Relaxed crystal structures

Sm2FeSbO7 (Imma), relaxed in r2SCAN+U:
{"group": "Imma", "cell": {"a": 7.29, "b": 7.399, "c": 10.354}, "sites": [["Sm", "4a", 0, 0, 0], ["Sm", "4c", 0.25, 0.25, 0.25], ["Fe", "4d", 0.25, 0.25, 0.75], ["Sb", "4b", 0, 0, 0.5], ["O", "4e", 0, 0.25, 0.1259], ["O", "4e", 0, 0.25, 0.424], ["O", "4e", 0, 0.25, 0.8338], ["O", "16j", 0.2007, 0.0381, 0.6249]]}

SmFeO3 (Pnma), relaxed in r2SCAN+U:
{"group": "Pnma", "cell": {"a": 5.627, "b": 7.716, "c": 5.384}, "sites": [["Sm", "4c", 0.0611, 0.25, 0.9843], ["Fe", "4b", 0, 0, 0.5], ["O", "4c", 0.4696, 0.25, 0.0975], ["O", "8d", 0.2988, 0.0512, 0.7]]}

Fe3O4 (Imma), relaxed in HSE06:
{"group": "Imma", "cell": {"a": 5.957, "b": 5.902, "c": 8.471}, "sites": [["Fe", "4e", 0, 0.25, 0.1191], ["Fe", "4b", 0, 0, 0.5], ["Fe", "4d", 0.25, 0.25, 0.75], ["O", "8h", 0, 0.986, 0.2478], ["O", "8i", 0.2536, 0.25, 0.9885]]}

Fe2O3 (C2/c), relaxed in r2SCAN+U:
{"group": "C2/c", "cell": {"a": 8.414, "b": 8.408, "c": 13.184, "beta": 109.8}, "sites": [["Fe", "4e", 0, 0.1303, 0.25], ["Fe", "8f", 0.6593, 0.8873, 0.0848], ["Fe", "4d", 0.75, 0.25, 0], ["Fe", "8f", 0.5704, 0.2656, 0.1566], ["Fe", "8f", 0.8191, 0.5128, 0.1591], ["O", "8f", 0.9888, 0.2596, 0.997], ["O", "8f", 0.7395, 0.0128, 0.9961], ["O", "8f", 0.8397, 0.7509, 0.1694], ["O", "8f", 0.574, 0.019, 0.1749], ["O", "8f", 0.8212, 0.2635, 0.163], ["O", "8f", 0.0969, 0.9942, 0.1757]]}

Fe2O3 (I212121), relaxed in r2SCAN+U:
{"group": "I2_12_12_1", "cell": {"a": 5.902, "b": 17.87, "c": 8.328}, "sites": [["Fe", "8d", 0.0162, 0.1636, 0.7641], ["Fe", "8d", -0.0075, 0.0818, 0.3817], ["Fe", "4c", 0, 0.25, 0.1214], ["Fe", "4a", 0.4718, 0, 0.25], ["Fe", "4b", 0.25, 0.7503, 0], ["Fe", "4b", 0.25, 0.4192, 0], ["O", "8d", 0.9789, 0.0008, 0.9866], ["O", "8d", -0.0039, 0.173, 0.5071], ["O", "8d", 0.9822, 0.1667, 0.9913], ["O", "8d", 0.2631, 0.0842, 0.269], ["O", "8d", 0.7326, 0.0848, 0.243], ["O", "8d", 0.263, 0.2492, 0.2581]]}
